Relaxed structures from a DFT study of the reaction Co(tmeda)* → Co* + tmeda* on Si-terminated CoSi2(111) precovered with 2.7 Co per nm²

They can include metastable forms and reference structures, such as a clean host or a free molecule. Learned potentials proposed many of the starting structures, and made any amorphous part.

A slab (Co39Si72, net moment 2.4 μB), relaxed in rev-vdW-DF2 with the first 54 atoms held:
111
Lattice="11.3475 0 0 -5.6737 9.8272 0 0 0 30" pbc="T T F"
Si 0 2.184 6
Si 3.783 2.184 6
Si 7.565 2.184 6
Si -1.891 5.46 6
Si 1.891 5.46 6
Si 5.674 5.46 6
Si -3.782 8.735 6
Si 0 8.735 6
Si 3.783 8.735 6
Co 1.891 1.092 6.772
Co 5.674 1.092 6.772
Co 9.456 1.092 6.772
Co 0 4.368 6.772
Co 3.783 4.368 6.772
Co 7.565 4.368 6.772
Co -1.891 7.643 6.772
Co 1.891 7.643 6.772
Co 5.674 7.643 6.772
Si 0 0 7.544
Si 3.783 0 7.544
Si 7.565 0 7.544
Si -1.891 3.276 7.544
Si 1.891 3.276 7.544
Si 5.674 3.276 7.544
Si -3.783 6.552 7.544
Si 0 6.552 7.544
Si 3.783 6.552 7.544
Si 1.891 1.092 9.088
Si 5.674 1.092 9.088
Si 9.456 1.092 9.088
Si 0 4.368 9.088
Si 3.783 4.368 9.088
Si 7.565 4.368 9.088
Si -1.891 7.643 9.088
Si 1.891 7.643 9.088
Si 5.674 7.643 9.088
Co 0 0 9.861
Co 3.783 0 9.861
Co 7.565 0 9.861
Co -1.891 3.276 9.861
Co 1.891 3.276 9.861
Co 5.674 3.276 9.861
Co -3.783 6.552 9.861
Co 0 6.552 9.861
Co 3.783 6.552 9.861
Si 0 2.184 10.633
Si 3.783 2.184 10.633
Si 7.565 2.184 10.633
Si -1.891 5.46 10.633
Si 1.891 5.46 10.633
Si 5.674 5.46 10.633
Si -3.782 8.735 10.633
Si 0 8.735 10.633
Si 3.783 8.735 10.633
Si -1.867 3.261 12.204
Si 1.914 3.257 12.185
Si 5.7 3.259 12.186
Si -3.754 6.537 12.185
Si 0.021 6.537 12.186
Si 3.807 6.537 12.191
Si -5.647 9.816 12.185
Si -1.867 9.813 12.171
Si 1.914 9.816 12.186
Co 3.803 2.16 12.938
Co 1.9 5.439 12.934
Co 5.706 5.441 12.935
Co -3.751 8.729 12.938
Co 0.013 8.728 12.938
Co 3.804 8.737 12.934
Co 0.028 2.167 12.962
Co 7.58 2.167 12.959
Co -1.869 5.454 12.959
Si 1.897 1.088 13.75
Si 5.704 1.087 13.748
Si 9.474 1.089 13.739
Si 0.011 4.353 13.738
Si 3.799 4.37 13.715
Si 7.59 4.353 13.736
Si -1.872 7.619 13.748
Si 1.921 7.626 13.714
Si 5.68 7.628 13.715
Si 3.803 2.159 15.157
Si 1.918 5.448 15.246
Si 5.692 5.449 15.25
Si -3.751 8.729 15.157
Si 0.009 8.73 15.158
Si 3.806 8.718 15.247
Si 0.059 2.149 15.283
Si 7.553 2.15 15.283
Si -1.868 5.486 15.283
Co 3.805 4.362 16.022
Co 7.592 4.351 16.049
Co 1.921 7.626 16.019
Co 5.691 7.627 16.023
Co 1.941 1.062 16.095
Co 5.671 1.068 16.093
Co 9.48 1.083 16.052
Co 0.02 4.35 16.051
Co -1.872 7.657 16.092
Si 3.803 6.539 16.634
Si -1.872 3.264 16.681
Si 1.873 3.314 16.802
Si 5.733 3.316 16.805
Si 0.043 6.483 16.799
Si 7.561 6.479 16.804
Si 1.972 9.824 16.799
Si 5.631 9.824 16.804
Si -1.867 9.812 17.19
Co 3.801 2.248 17.363
Co -3.829 8.686 17.364
Co 0.086 8.685 17.362
